Relaxed surfaces of Nb4BeZnMn6 (P-3m1)

Miller indices refer to the conventional cell with roughly a = 4.9 Å, c = 8.0 Å. A slab's termination, or an adsorbate's site, needn't be the most stable one. Unless it was free, the lattice is the bulk crystal's, which may come from another functional.

A (10-11) slab (3 Be, 18 Mn, 12 Nb and 3 Zn atoms, net moment 0.4 μB), relaxed in r2SCAN with the first 12 atoms held:
36
Lattice="4.8985 0 0 2.2641 9.1445 0 0 0 25.652" pbc="T T F"
Mn 1.401 2.968 11.213
Mn 3.884 2.96 11.211
Be 2.616 5.032 11.489
Mn 3.831 7.096 11.765
Mn 6.247 7.103 11.766
Nb 2.759 0.575 12.357
Nb 5.118 4.8 13.011
Mn 5.177 1.948 13.092
Zn 2.612 8.576 13.399
Mn 2.681 6.06 13.706
Nb 2.74 3.207 13.787
Nb 5.098 7.433 14.441
Mn 3.626 5.018 7.336
Mn 6.02 4.991 7.406
Mn 3.581 9.096 7.893
Mn 6.1 9.122 7.912
Be 4.907 6.983 7.996
Nb 5.07 2.63 8.658
Mn 2.589 3.982 9.237
Nb 2.455 6.817 9.193
Zn 2.621 1.503 9.544
Mn 4.94 8.164 9.924
Nb 5.003 5.249 10.015
Nb 0.221 0.379 10.6
Mn 1.607 0.894 15.026
Mn 4.004 0.895 15.01
Be 5.228 2.97 15.299
Mn 1.498 5.044 15.543
Mn 3.972 5.07 15.622
Nb 2.762 7.675 16.156
Nb 2.838 2.756 16.688
Mn 5.147 9.039 17.073
Zn 5.289 6.563 17.287
Nb 0.441 1.229 17.361
Mn 5.326 3.941 17.646
Nb 2.92 5.345 17.857

A (11-22) slab (6 Be, 36 Mn, 24 Nb and 6 Zn atoms), relaxed in r2SCAN:
72
Lattice="8.6853 0 0 -0.2037 9.4184 0 0 0 27.2617" pbc="T T F"
Mn 1.442 5.286 7.323
Mn 4.89 9.138 8.219
Mn 0.866 9.31 8.214
Mn 3.715 4.636 8.347
Nb 7.289 1.712 8.395
Zn 4.442 2.133 8.361
Mn 7.985 4.555 8.39
Nb 5.816 6.446 8.365
Be 0.04 6.829 8.569
Nb 1.563 2.661 8.813
Nb 2.915 7.18 8.85
Mn 7.247 8.564 9.261
Mn 5.878 3.929 9.539
Nb 1.568 5.16 10.228
Nb 3.08 0.454 10.279
Mn 5.148 7.917 10.448
Zn 0.196 0.868 10.502
Mn 3.759 3.277 10.533
Mn 8.099 3.296 10.498
Be 4.434 5.611 10.531
Mn 0.796 7.918 10.465
Nb 6.033 1.328 10.717
Nb 7.315 6.048 10.781
Mn 2.982 7.278 11.517
Mn 1.65 2.647 11.583
Nb 5.997 3.907 12.32
Nb 7.32 8.592 12.331
Mn 0.884 6.664 12.53
Mn 3.849 2.048 12.6
Mn 8.192 2.04 12.638
Be 0.204 4.346 12.573
Mn 5.221 6.655 12.59
Zn 4.434 9.051 12.578
Nb 1.76 0.086 12.83
Nb 3.086 4.775 12.856
Mn 7.415 6.016 13.602
Mn 6.099 1.398 13.659
Nb 1.742 2.639 14.405
Nb 3.069 7.328 14.431
Mn 5.322 5.374 14.623
Mn 3.944 0.75 14.731
Mn 8.293 0.759 14.671
Be 4.624 3.068 14.688
Mn 0.979 5.366 14.661
Zn 0.191 7.781 14.682
Nb 7.517 3.507 14.94
Nb 5.99 8.241 14.93
Mn 1.847 0.136 15.743
Mn 3.178 4.767 15.678
Nb 6.199 1.366 16.48
Nb 7.481 6.085 16.544
Be 0.395 1.802 16.73
Mn 1.07 4.136 16.727
Mn 5.415 4.117 16.763
Zn 4.633 6.546 16.759
Mn 3.829 8.914 16.795
Mn 8.163 8.915 16.813
Nb 3.261 2.253 17.033
Nb 1.749 6.96 16.981
Mn 7.636 3.485 17.721
Mn 6.064 8.269 17.999
Nb 1.914 0.234 18.411
Nb 3.266 4.752 18.447
Be 4.788 0.585 18.692
Nb 7.698 0.967 18.896
Mn 1.113 2.777 18.914
Mn 5.529 2.858 18.871
Zn 0.387 5.28 18.899
Nb 6.226 5.701 18.865
Mn 3.759 7.522 19.046
Mn 8.421 7.694 19.042
Mn 3.387 2.128 19.938
